Relaxed point defects in CuAlSiGeP4 (I-4)

Each is one defect in a periodic cell, named by the atoms that it adds and removes. Nearby atoms may have rearranged, and its site needn't be the most stable one. Unless it was free, the lattice is the bulk crystal's, which may come from another functional.

One Cu vacancy (Al8Cu7Ge8P32Si8), relaxed in r2SCAN:
63
Lattice="-10.5769 0 0 5.2885 5.2885 10.8267 0 21.1539 21.6535" pbc="T T T"
Cu -5.288 0 0.002
P -9.42 1.238 1.292
Si -10.549 2.621 2.684
Si -5.286 2.638 2.701
P -9.249 3.889 4.071
P -3.96 3.886 4.073
Cu -7.93 2.647 5.41
Al -5.288 5.288 5.417
Al 0 5.288 5.413
P -6.693 3.962 6.757
P -1.4 3.96 6.756
Si -7.909 5.317 8.142
Si -2.668 5.26 8.142
Ge -5.31 7.899 8.144
Ge -0.004 7.929 8.127
P -6.526 6.446 9.534
P -1.328 6.528 9.494
Al -7.893 7.89 10.794
Cu 0 10.577 10.827
Al -2.687 7.893 10.86
P 1.258 6.6 12.162
P -6.528 9.249 12.16
P -1.252 9.251 12.156
Ge -7.929 10.573 13.526
Ge -2.648 10.581 13.526
P -6.617 11.977 14.898
P -1.329 11.98 14.9
P -9.245 14.469 14.895
P -3.962 14.461 14.897
Cu -2.647 13.224 16.243
Cu 2.641 13.219 16.237
Al 0 15.865 16.24
P -3.889 11.905 17.582
P 1.405 11.903 17.583
P -6.691 14.536 17.58
P -1.397 14.533 17.586
Si -2.638 15.868 18.952
Si 2.638 15.863 18.952
Ge -5.285 18.513 18.954
P -3.963 14.614 20.325
P 1.311 14.607 20.318
P -6.614 17.117 20.325
P -1.311 17.124 20.318
Al -7.972 18.552 21.62
Cu 0 15.865 21.651
Al -2.601 18.549 21.687
P -1.157 19.916 22.946
P -4.037 17.191 22.982
P 1.239 17.194 22.987
P -6.547 19.843 22.989
Si -0.028 18.533 24.338
Ge -2.61 21.132 24.337
Ge -7.967 21.176 24.337
Si -5.291 18.516 24.354
P -6.621 22.551 25.721
P -1.327 22.559 25.724
Al 0 21.154 27.063
Cu -2.642 23.795 27.07
P -3.892 22.486 28.412
P 1.403 22.483 28.407
Ge -5.267 23.832 29.797
P 1.328 25.203 31.147
P -4.051 25.285 31.188
